Relaxed structures: P-3m1 Tm2O2S(0001) on P63/mmc MoSe2(0001)

3 cells of Tm2O2S(0001) on 4 of MoSe2(0001), with [01-10] along [11-20]; the film is strained by +3.1% and +3.1% in the plane and −2.5% along its normal. The learned potential PET-MAD placed the film on the substrate, for up to three pairs of terminations. DFT then relaxed up to 6 Å on each side of the interface, with the rest of the substrate held and the rest of the film rigid, and the same atoms of each slab alone.

The interface (16 Mo, 18 O, 9 S, 32 Se and 18 Tm atoms), relaxed in r2SCAN+rVV10:
93
Lattice="6.6199 0 0 -3.31 5.733 0 0 0 57.6" pbc="T T F"
Se 1.66 0.955 6.918
Se 4.97 0.955 6.918
Se 0.005 3.822 6.918
Se 3.315 3.822 6.918
Mo 0.003 1.91 8.572
Mo 3.313 1.91 8.572
Mo -1.652 4.777 8.572
Mo 1.658 4.777 8.572
Se 1.657 0.954 10.221
Se 4.967 0.954 10.221
Se 0.002 3.821 10.221
Se 3.312 3.821 10.221
Se 0 1.911 13.506
Se 3.31 1.911 13.506
Se -1.655 4.777 13.506
Se 1.655 4.777 13.506
Mo 1.655 0.956 15.165
Mo 4.965 0.956 15.165
Mo 0 3.822 15.165
Mo 3.31 3.822 15.165
Se 0 1.911 16.825
Se 3.31 1.911 16.825
Se -1.655 4.777 16.825
Se 1.655 4.777 16.825
Se 1.655 0.956 20.069
Se 4.965 0.956 20.069
Se 0 3.822 20.069
Se 3.31 3.822 20.069
Mo 0 1.911 21.728
Mo 3.31 1.911 21.728
Mo -1.655 4.777 21.728
Mo 1.655 4.777 21.728
Se 1.655 0.956 23.388
Se 4.965 0.956 23.388
Se 0 3.822 23.388
Se 3.31 3.822 23.388
Se -0.001 1.893 26.663
Se 3.305 1.899 26.662
Se -1.646 4.757 26.662
Se 1.66 4.767 26.665
Mo 1.652 0.935 28.317
Mo 4.96 0.945 28.321
Mo 0.012 3.802 28.32
Mo 3.313 3.811 28.32
Se -0.005 1.889 29.979
Se 3.297 1.902 29.97
Se -1.637 4.749 29.97
Se 1.662 4.774 29.984
O 4.143 1.377 32.975
O 0.815 3.281 32.965
O -2.5 5.212 32.974
Tm 1.918 1.382 33.509
Tm -1.382 3.287 33.507
Tm 1.922 5.2 33.477
S -0.284 1.379 35.308
S 3.025 3.289 35.303
S -0.284 5.199 35.303
Tm 4.129 1.377 37.106
Tm 0.818 3.288 37.107
Tm -2.492 5.199 37.106
O 1.922 1.377 37.641
O -1.389 3.288 37.641
O 1.922 5.199 37.641
O 4.128 1.377 39.297
O 0.818 3.288 39.297
O -2.492 5.199 39.297
Tm 1.922 1.376 39.826
Tm -1.388 3.287 39.826
Tm 1.922 5.198 39.826
S -0.285 1.375 41.621
S 3.025 3.286 41.621
S -0.285 5.197 41.621
Tm 4.129 1.375 43.416
Tm 0.819 3.286 43.416
Tm -2.491 5.197 43.416
O 1.922 1.376 43.945
O -1.388 3.287 43.945
O 1.922 5.198 43.945
O 4.128 1.377 45.611
O 0.818 3.288 45.611
O -2.492 5.199 45.611
Tm 1.919 1.375 46.194
Tm -1.391 3.286 46.194
Tm 1.919 5.197 46.194
S -0.288 1.375 48.056
S 3.022 3.286 48.056
S -0.288 5.197 48.056
Tm 4.126 1.373 49.925
Tm 0.816 3.284 49.925
Tm -2.494 5.194 49.925
O 1.921 1.373 50.5
O -1.389 3.284 50.5
O 1.921 5.195 50.5

The strained slab of P-3m1 Tm2O2S(0001) alone (18 O, 9 S and 18 Tm atoms), relaxed in r2SCAN+rVV10:
45
Lattice="6.6199 0 0 -3.31 5.733 0 0 0 32" pbc="T T F"
O 4.122 1.369 7.342
O 0.811 3.28 7.342
O -2.498 5.191 7.342
Tm 1.915 1.369 7.889
Tm -1.395 3.28 7.889
Tm 1.915 5.191 7.889
S -0.292 1.369 9.696
S 3.018 3.28 9.696
S -0.292 5.191 9.696
Tm 4.122 1.369 11.502
Tm 0.812 3.28 11.502
Tm -2.498 5.191 11.502
O 1.915 1.369 12.036
O -1.395 3.28 12.036
O 1.915 5.191 12.036
O 4.122 1.369 13.697
O 0.812 3.28 13.697
O -2.498 5.191 13.697
Tm 1.916 1.369 14.227
Tm -1.394 3.279 14.227
Tm 1.916 5.191 14.227
S -0.291 1.368 16.021
S 3.019 3.279 16.021
S -0.291 5.19 16.021
Tm 4.122 1.368 17.816
Tm 0.812 3.279 17.816
Tm -2.498 5.19 17.816
O 1.916 1.368 18.345
O -1.394 3.279 18.345
O 1.916 5.19 18.345
O 4.122 1.369 20.012
O 0.812 3.28 20.012
O -2.498 5.191 20.012
Tm 1.913 1.367 20.594
Tm -1.397 3.278 20.594
Tm 1.912 5.189 20.594
S -0.294 1.367 22.456
S 3.016 3.279 22.456
S -0.294 5.189 22.456
Tm 4.12 1.365 24.325
Tm 0.81 3.276 24.325
Tm -2.5 5.187 24.325
O 1.915 1.366 24.901
O -1.395 3.277 24.901
O 1.915 5.188 24.901
